Relaxed structures: Pnma NiSi(011) on P63/mmc Zr(10-10)

1 cell of NiSi(011) on 2 of Zr(10-10), with [100] along [0001]; the film is strained by +0.6% and −0.2% in the plane and −0.1% along its normal. The learned potential PET-MAD placed the film on the substrate, for up to three pairs of terminations. DFT then relaxed up to 6 Å on each side of the interface, with the rest of the substrate held and the rest of the film rigid, and the same atoms of each slab alone.

The interface (20 Ni, 20 Si and 20 Zr atoms), relaxed in r2SCAN+rVV10:
60
Lattice="0 5.1401 0 -6.4726 0 0 0 0 40.32" pbc="T T F"
Zr -3.252 3.857 7.069
Zr -0.016 3.857 7.069
Zr -4.868 1.286 7.954
Zr -1.632 1.286 7.954
Zr -4.862 3.86 9.755
Zr -1.626 3.86 9.755
Zr -3.243 1.29 10.664
Zr -0.007 1.29 10.664
Zr -3.236 3.855 12.521
Zr 0 3.855 12.521
Zr -4.854 1.285 13.455
Zr -1.618 1.285 13.455
Zr -4.85 3.847 15.301
Zr -1.614 3.85 15.302
Zr -3.24 1.259 16.277
Zr -0.003 1.287 16.276
Zr -3.198 3.81 18.084
Zr -6.434 3.861 18.084
Zr -1.613 1.185 19.098
Zr -4.85 1.341 19.098
Si -1.538 3.595 20.267
Si -4.774 4.069 20.268
Ni -0.174 0.028 21.051
Ni -3.41 2.497 21.05
Ni -6.129 2.57 21.299
Ni -2.893 5.094 21.298
Si -4.791 0.911 22.093
Si -1.556 1.613 22.093
Si -3.12 3.483 23.079
Si -6.356 4.179 23.079
Ni -1.825 0.019 23.877
Ni -5.062 2.503 23.878
Ni -1.229 2.58 24.189
Ni -4.466 5.082 24.19
Si -6.407 0.887 24.97
Si -3.171 1.635 24.969
Si -4.783 3.467 25.936
Si -1.544 4.194 25.934
Ni -3.484 0.01 26.708
Ni -0.254 2.507 26.712
Ni -2.904 2.588 27.06
Ni -6.145 5.081 27.064
Si -1.615 0.9 27.837
Si -4.846 1.625 27.835
Si -6.444 3.477 28.774
Si -3.209 4.189 28.773
Ni -5.135 0.001 29.558
Ni -1.899 2.526 29.556
Ni -4.559 2.599 29.886
Ni -1.324 5.064 29.886
Si -3.253 0.919 30.607
Si -0.019 1.606 30.604
Si -1.467 3.487 31.677
Si -4.703 4.179 31.677
Ni -0.162 0.051 32.34
Ni -3.398 2.477 32.343
Ni -5.996 2.546 32.58
Ni -2.761 5.119 32.584
Si -4.709 0.86 33.308
Si -1.472 1.666 33.306

The strained slab of Pnma NiSi(011) alone (20 Ni and 20 Si atoms), relaxed in r2SCAN+rVV10:
40
Lattice="0 5.1401 0 -6.4726 0 0 0 0 25.92" pbc="T T F"
Si -1.675 3.425 6.443
Si -4.912 4.217 6.443
Ni -3.615 2.544 7.236
Ni -0.379 5.099 7.237
Ni -6.21 2.603 7.47
Ni -2.974 5.04 7.468
Si -4.904 0.898 8.139
Si -1.669 1.605 8.138
Si -3.123 3.487 9.194
Si -6.359 4.156 9.195
Ni -1.814 0.013 9.95
Ni -5.05 2.49 9.95
Ni -1.241 2.565 10.27
Ni -4.477 5.078 10.271
Si -6.405 0.894 11.051
Si -3.168 1.61 11.05
Si -4.76 3.458 12.012
Si -1.521 4.185 12.011
Ni -3.461 0.001 12.785
Ni -0.23 2.498 12.788
Ni -2.881 2.578 13.136
Ni -6.121 5.072 13.14
Si -1.591 0.891 13.914
Si -4.822 1.616 13.911
Si -6.42 3.468 14.85
Si -3.186 4.179 14.849
Ni -1.876 2.516 15.632
Ni -5.111 5.132 15.634
Ni -4.535 2.59 15.962
Ni -1.3 5.055 15.962
Si -3.229 0.91 16.683
Si -6.468 1.597 16.68
Si -1.443 3.478 17.753
Si -4.679 4.17 17.753
Ni -0.138 0.042 18.416
Ni -3.374 2.467 18.419
Ni -5.972 2.537 18.656
Ni -2.737 5.109 18.66
Si -4.686 0.85 19.384
Si -1.449 1.657 19.382
